Relaxed structures: In0.625Al0.1875Ga0.1875As/In0.625Al0.375As on InP(001)

Each layer is strained to the substrate's lattice, and an alloy is one quasirandom cell.

A superlattice of the two layers (Al12As48Ga4In32), relaxed in r2SCAN:
96
Lattice="8.3226 0 0 0 8.3226 0 0 0 35.7708" pbc="T T T"
Ga 4.166 4.179 0.796
In 8.309 4.174 0.828
Al 4.166 8.308 0.789
In 8.307 8.304 0.783
As 2.186 0.014 2.206
As 2.193 4.149 2.228
As 6.121 4.259 2.283
As 6.125 8.22 2.264
In 6.173 2.075 3.735
Al 6.168 6.245 3.736
In 2.173 2.076 3.805
In 2.156 6.249 3.756
As 8.219 6.243 5.077
As 8.307 2.08 5.213
As 4.269 6.252 5.316
As 4.208 2.081 5.453
Ga 4.203 4.207 6.73
In 8.283 4.206 6.711
Al 4.196 8.289 6.731
In 8.277 8.279 6.715
As 2.185 4.176 8.109
As 2.184 8.312 8.103
As 6.138 4.26 8.231
As 6.127 8.222 8.226
In 2.171 2.08 9.679
In 6.176 2.077 9.681
In 2.152 6.247 9.681
Ga 6.166 6.244 9.682
As 8.221 6.252 11.01
As 0.002 2.069 11.128
As 4.26 6.253 11.25
As 4.187 2.08 11.368
In 8.279 4.2 12.608
Ga 4.204 4.203 12.651
Al 4.201 8.293 12.667
In 8.275 8.282 12.651
As 2.169 4.19 14.003
As 2.183 8.296 14.037
As 6.152 4.26 14.146
As 6.128 8.22 14.181
In 2.143 2.096 15.559
In 6.19 2.094 15.621
In 2.134 6.227 15.616
Al 6.187 6.226 15.623
As 8.226 6.239 16.992
As 0.024 2.077 17.07
As 4.144 2.169 17.23
As 4.258 6.148 17.15
Al 4.166 4.178 18.618
In 8.317 4.179 18.605
In 8.316 8.299 18.604
In 4.165 8.299 18.656
As 2.187 4.187 20.063
As 6.135 4.161 20.057
As 2.065 8.303 20.193
As 6.256 8.321 20.19
In 2.117 2.122 21.687
In 6.21 2.122 21.679
In 2.116 6.202 21.732
In 6.209 6.199 21.682
As 8.31 2.193 23.209
As 8.299 6.13 23.225
As 4.179 2.081 23.319
As 4.189 6.241 23.335
Al 4.199 0.003 24.664
In 8.273 0.004 24.659
Al 4.196 4.158 24.656
Al 8.282 4.158 24.653
As 2.077 4.16 25.902
As 2.183 0 26.021
As 6.239 4.159 26.084
As 6.125 0.001 26.201
In 2.113 2.12 27.518
Al 6.212 2.115 27.513
In 2.113 6.201 27.518
Al 6.212 6.207 27.514
As 8.222 2.083 28.908
As 8.223 6.24 28.913
As 4.268 2.2 29.007
As 4.266 6.122 29.012
In 4.196 0.002 30.439
In 8.286 0.003 30.483
Al 4.197 4.158 30.479
In 8.287 4.158 30.489
As 2.193 4.148 31.895
As 2.101 0.013 31.982
As 6.126 4.159 31.97
As 6.219 0.001 32.057
In 2.145 2.105 33.55
In 2.142 6.217 33.501
In 6.185 2.105 33.571
In 6.184 6.216 33.566
As 0.001 2.101 35.037
As 0.019 6.216 35.002
As 4.17 2.084 35.234
As 4.142 6.241 35.196
